Computed properties of Cd4Zr3ScBi4 (I-42m)

Cd4Zr3ScBi4 was modelled from MgHfBi (P4/nmm; itself a constructed crystal) by replacing Hf by Sc, then replacing Mg by Cd, then replacing 75% of the Sc by Zr in an ordered pattern.

We optimised the atoms and lattice with plane-wave r2SCAN in VASP, keeping the symmetry. For comparison we relaxed it with PBEsol (GPAW) and the machine-learned potential MACE-MPA-0.

Computing times, on virtual CPUs of a shared Intel Xeon server
Method | k-points | One run
r2SCAN (VASP) | 6×6×6 | not given
PBEsol (GPAW) | 6×6×6 | 2.5 min on 8 CPUs
MACE-MPA-0 | n/a | under 1 s on 1 CPU
One run is the wall time to compute the 12-atom cell from scratch, at fixed geometry with those k-points, plus any analysis of its bands, orbitals and charges, which differs between methods.

The density of states is a broadened average over interpolated bands, and can be 20% or more from the value at the Fermi level itself.

Formation energy (eV/atom): r2SCAN gives −0.325, PBEsol gives −0.307, MACE-MPA-0 gives −0.237
Volume per atom (Å³): r2SCAN gives 25.48, PBEsol gives 24.42, MACE-MPA-0 gives 25.59
Bulk modulus (GPa): MACE-MPA-0 gives 48
Density of states within 0.4 eV of E_F (states/eV per atom): r2SCAN gives 0.52, PBEsol gives 0.57

It has no band gap in r2SCAN, and the states at the Fermi level are mainly Zr d and Sc d.

At 0 K, MACE-MPA-0 finds no imaginary vibration in a supercell of 48 atoms. Its r2SCAN energy of mixing from CdScBi and CdZrBi in the P4/nmm structure is +18 meV/atom.

The crystal is tetragonal (I-42m). Its primitive cell in fractional coordinates:
a, b, c = 6.509, 6.509, 8.561 Å; α, β, γ = 112.34°, 112.34°, 90°
Cd 0.895 0.8957 0.2907
Cd 0.3957 0.395 0.2907
Cd 0.6043 0.1043 0.7093
Cd 0.105 0.605 0.7093
Zr 0 0 0
Zr 0.5 0.5 0
Zr 0 0.5 0
Sc 0.5 0 0
Bi 0.1035 0.1033 0.7068
Bi 0.6033 0.6035 0.7068
Bi 0.3967 0.8967 0.2932
Bi 0.8965 0.3965 0.2932